Relaxed structures: MoS2 on MoTeS

In the stack, the two sheets are strained by up to about 3% to share a cell.

The stack (Mo25S38Te12), relaxed in r2SCAN+rVV10:
75
Lattice="11.5312 0 0 -5.7656 9.9863 0 0 0 23.8399" pbc="T T F"
Te 1.922 0 6.991
Te 7.688 0 6.992
Te -0.961 1.664 6.991
Te 4.805 1.664 6.992
Te 1.922 3.329 6.992
Te 7.688 3.329 6.992
Te -0.961 4.993 6.992
Te 4.805 4.993 6.992
Te -3.844 6.658 6.991
Te 1.922 6.658 6.992
Te -0.961 8.322 6.992
Te 4.805 8.322 6.991
Mo -0.001 0 8.89
Mo 5.765 0.001 8.891
Mo 2.883 1.666 8.891
Mo 8.647 1.664 8.891
Mo 0 3.329 8.892
Mo 5.766 3.329 8.891
Mo -2.882 4.992 8.891
Mo 2.883 4.993 8.892
Mo 0 6.657 8.892
Mo 5.766 6.657 8.891
Mo -2.882 8.322 8.891
Mo 2.882 8.321 8.891
S 1.921 0.003 10.36
S 4.805 1.667 10.368
S 10.565 1.663 10.365
S 1.919 3.33 10.368
S 7.688 3.328 10.37
S -0.961 4.994 10.37
S 4.807 4.991 10.368
S -3.839 6.658 10.363
S 1.922 6.656 10.37
S -0.959 8.326 10.367
S 4.805 8.318 10.361
S 1.921 9.985 10.369
S 5.19 0.423 13.734
S 8.295 1.196 13.734
S -0.13 1.965 13.739
S 2.973 2.729 13.735
S 6.075 3.499 13.732
S -2.351 4.267 13.733
S 0.754 5.036 13.732
S 3.855 5.806 13.734
S 6.959 6.571 13.739
S -1.466 7.336 13.735
S 1.64 8.108 13.734
S 4.744 8.88 13.741
S -3.682 9.641 13.743
Mo 0.31 0.171 15.286
Mo 3.416 0.938 15.284
Mo 6.519 1.706 15.282
Mo 9.624 2.475 15.284
Mo 1.198 3.243 15.284
Mo 4.302 4.011 15.283
Mo 7.406 4.778 15.283
Mo -1.021 5.546 15.284
Mo 2.084 6.316 15.284
Mo 5.188 7.084 15.285
Mo -3.238 7.85 15.286
Mo -0.134 8.619 15.284
Mo 2.97 9.389 15.285
S 5.189 0.426 16.832
S 8.293 1.195 16.832
S -0.133 1.962 16.832
S 2.971 2.731 16.832
S 6.076 3.499 16.831
S -2.352 4.266 16.832
S 0.753 5.036 16.832
S 3.858 5.803 16.832
S 6.963 6.571 16.833
S -1.464 7.34 16.832
S 1.64 8.107 16.832
S 4.746 8.876 16.833
S -3.682 9.644 16.833
